Relaxed structures: Cu2In2SSe3

In Cu2In2SSe3, a fraction x of the Se atoms was replaced by Te. Every composition used one cell of 8 atoms with 3 of these sites, and the atoms and the lattice relaxed.

Cu2In2SSe3 (C2), relaxed in MS1 (VASP):
{"group": "C2", "cell": {"a": 12.89, "b": 5.739, "c": 5.748, "beta": 116.42}, "sites": [["Cu", "4c", 0.1199, 0, 0.8568], ["In", "4c", 0.1235, 0.4812, 0.3776], ["S", "2b", 0, 0.2131, 0.5], ["Se", "2a", 0, 0.7693, 0], ["Se", "4c", 0.2496, 0.7372, 0.7834]]}

Cu2In2SSe3 (C2), relaxed in HISS+SOC (our DFT code):
{"group": "C2", "cell": {"a": 12.845, "b": 5.736, "c": 5.732, "beta": 116.34}, "sites": [["Cu", "4c", 0.1182, 0.9991, 0.8519], ["In", "4c", 0.1239, 0.4822, 0.378], ["S", "2b", 0, 0.2263, 0.5], ["Se", "2a", 0, 0.758, 0], ["Se", "4c", 0.2498, 0.2362, 0.226]]}

Cu2In2STeSe2 (C2), relaxed in r2SCAN (our DFT code):
{"group": "C2", "cell": {"a": 13.091, "b": 5.847, "c": 5.831, "beta": 116.4}, "sites": [["Cu", "4c", 0.1245, 0.0105, 0.846], ["In", "4c", 0.1268, 0.4692, 0.3906], ["S", "2b", 0, 0.2127, 0.5], ["Se", "4c", 0.2495, 0.7366, 0.7801], ["Te", "2a", 0, 0.7739, 0]]}

Cu2In2STeSe2 (C2), relaxed in PBEsol (our DFT code):
{"group": "C2", "cell": {"a": 12.993, "b": 5.802, "c": 5.788, "beta": 116.4}, "sites": [["Cu", "4c", 0.1248, 0.011, 0.8459], ["In", "4c", 0.1269, 0.4688, 0.3904], ["S", "2b", 0, 0.2086, 0.5], ["Se", "4c", 0.2494, 0.7366, 0.7848], ["Te", "2a", 0, 0.7779, 0]]}

Cu2In2STeSe2 (C2), relaxed in LDA (VASP):
{"group": "C2", "cell": {"a": 12.879, "b": 5.749, "c": 5.737, "beta": 116.42}, "sites": [["Cu", "4c", 0.1252, 0.0111, 0.847], ["In", "4c", 0.1268, 0.4687, 0.3907], ["S", "2b", 0, 0.2074, 0.5], ["Se", "4c", 0.2493, 0.737, 0.7853], ["Te", "2a", 0, 0.7785, 0]]}

Cu2In2STeSe2 (C2), relaxed in MS1 (VASP):
{"group": "C2", "cell": {"a": 13.081, "b": 5.855, "c": 5.848, "beta": 116.55}, "sites": [["Cu", "4c", 0.1249, 0.0091, 0.8584], ["In", "4c", 0.1261, 0.4692, 0.3902], ["S", "2b", 0, 0.2089, 0.5], ["Se", "4c", 0.2485, 0.7392, 0.7798], ["Te", "2a", 0, 0.7752, 0]]}

Cu2In2STeSe2 (C2), relaxed in HISS+SOC (our DFT code):
{"group": "C2", "cell": {"a": 13.035, "b": 5.846, "c": 5.837, "beta": 116.21}, "sites": [["Cu", "4c", 0.1247, 0.0095, 0.8463], ["In", "4c", 0.1267, 0.4707, 0.39], ["S", "2b", 0, 0.2228, 0.5], ["Se", "4c", 0.2498, 0.735, 0.7706], ["Te", "2a", 0, 0.7659, 0]]}

Cu2In2STe2Se (P1), relaxed in PBEsol (our DFT code):
8
Lattice="6.6077 -2.946 0.0002 6.6084 2.9475 0.0014 -2.6275 0.0008 5.2826" pbc="T T T"
Te 6.614 1.626 0.004
Cu 11.259 0.147 0.787
Te 2.763 1.397 1.11
In 7.191 -0.132 2.112
S 5.285 -1.707 2.644
In 3.33 -0.239 3.304
Se 7.833 1.395 4.157
Cu -0.607 -0.008 4.379

Cu2In2STe2Se (P1), relaxed in LDA (VASP):
8
Lattice="6.5486 -2.9196 -0.0008 6.5496 2.9218 0.0005 -2.6048 0.0007 5.235" pbc="T T T"
Te 6.555 1.615 0.002
Cu 11.158 0.147 0.773
Te 2.74 1.388 1.097
In 7.124 -0.13 2.094
S 5.238 -1.698 2.619
In 3.302 -0.238 3.272
Se 7.761 1.386 4.121
Cu -0.601 -0.009 4.343

Cu2In2STe3 (C2), relaxed in MS1 (VASP):
{"group": "C2", "cell": {"a": 13.501, "b": 6.029, "c": 6.058, "beta": 116.52}, "sites": [["Cu", "4c", 0.1146, 0.0097, 0.8423], ["In", "4c", 0.1209, 0.469, 0.3841], ["S", "2b", 0, 0.2134, 0.5], ["Te", "2a", 0, 0.7729, 0], ["Te", "4c", 0.2487, 0.7378, 0.791]]}

Cu2In2STe3 (C2), relaxed in HISS+SOC (our DFT code):
{"group": "C2", "cell": {"a": 13.496, "b": 6.051, "c": 6.057, "beta": 116.28}, "sites": [["Cu", "4c", 0.1132, 0.0113, 0.8349], ["In", "4c", 0.1205, 0.4695, 0.3845], ["S", "2b", 0, 0.2263, 0.5], ["Te", "2a", 0, 0.76, 0], ["Te", "4c", 0.2495, 0.7356, 0.7806]]}
